Relaxed structures: Si/Si0.90625Sn0.09375 on Si(001)

Each layer is strained to the substrate's lattice, and an alloy is one quasirandom cell.

A superlattice of the two layers (Si93Sn3), relaxed in r2SCAN:
96
Lattice="7.682 0 0 0 7.682 0 0 0 33.1217" pbc="T T T"
Si 3.848 0.007 0.633
Si 3.852 3.84 0.643
Si 7.669 3.851 0.667
Si 7.673 7.678 0.657
Si 5.755 0.003 2.019
Si 1.925 3.847 2.008
Si 5.755 3.842 2.03
Si 1.925 7.68 2.005
Si 1.922 1.921 3.371
Si 5.759 1.92 3.387
Si 1.926 5.764 3.378
Si 5.755 5.766 3.386
Si 0.003 1.921 4.743
Si 3.837 1.921 4.747
Si 0.001 5.763 4.742
Si 3.838 5.763 4.753
Si 0.001 0.001 6.109
Si 3.839 0.002 6.114
Si 0.001 3.842 6.108
Si 3.839 3.841 6.113
Si 1.919 0 7.477
Si 5.762 0.001 7.476
Si 1.919 3.841 7.477
Si 5.762 3.84 7.476
Si 1.92 1.92 8.842
Si 5.762 1.92 8.843
Si 1.92 5.762 8.841
Si 5.762 5.762 8.842
Si 0.001 1.918 10.208
Si 3.84 1.918 10.208
Si 0.001 5.761 10.207
Si 3.839 5.761 10.207
Si 0.004 3.84 11.57
Si 3.838 3.84 11.571
Si 0.002 7.68 11.575
Si 3.839 7.68 11.576
Si 1.92 3.838 12.943
Si 5.763 3.84 12.927
Si 1.92 7.68 12.946
Si 5.763 7.679 12.937
Si 1.92 1.92 14.313
Si 5.763 1.924 14.292
Si 1.919 5.758 14.311
Si 5.765 5.753 14.296
Si 3.853 1.923 15.666
Si 7.671 1.923 15.67
Si 3.85 5.753 15.665
Si 7.675 5.753 15.675
Si 7.663 -0.001 17.028
Si 3.849 3.838 17.041
Si 3.862 7.677 17.018
Si 7.676 3.834 17.051
Si 1.927 0.002 18.341
Si 1.927 3.831 18.401
Si 5.757 3.841 18.431
Si 5.756 7.673 18.426
Si 1.937 1.883 19.737
Si 1.922 5.79 19.711
Si 5.749 1.914 19.796
Si 5.76 5.758 19.815
Si 0.029 1.888 21.102
Si 0.054 5.779 21.125
Si 3.786 5.779 21.132
Si 3.815 1.89 21.165
Si 0.145 3.818 22.411
Si 0.032 0.009 22.522
Si 3.694 3.849 22.462
Si 3.816 7.657 22.57
Sn 5.783 3.915 23.857
Si 5.789 7.613 23.862
Si 1.9 0.02 23.972
Si 1.893 3.812 23.96
Si 1.81 5.758 25.283
Si 1.912 1.917 25.413
Si 5.896 5.886 25.386
Sn 5.746 1.814 25.534
Si 0.041 5.793 26.822
Sn 3.824 5.785 26.82
Si 0.14 1.911 26.945
Si 3.682 1.905 26.964
Si 0.027 3.872 28.236
Si 3.813 3.763 28.35
Si 0.058 7.668 28.278
Si 3.785 0.086 28.394
Si 5.787 0.024 29.635
Si 5.786 3.824 29.631
Si 1.893 3.858 29.688
Si 1.893 7.674 29.744
Si 5.794 1.925 31.031
Si 5.763 5.764 30.992
Si 1.888 1.938 31.062
Si 1.915 5.752 31.079
Si 3.848 1.929 32.381
Si 7.674 1.929 32.44
Si 3.859 5.76 32.397
Si 7.66 5.759 32.407
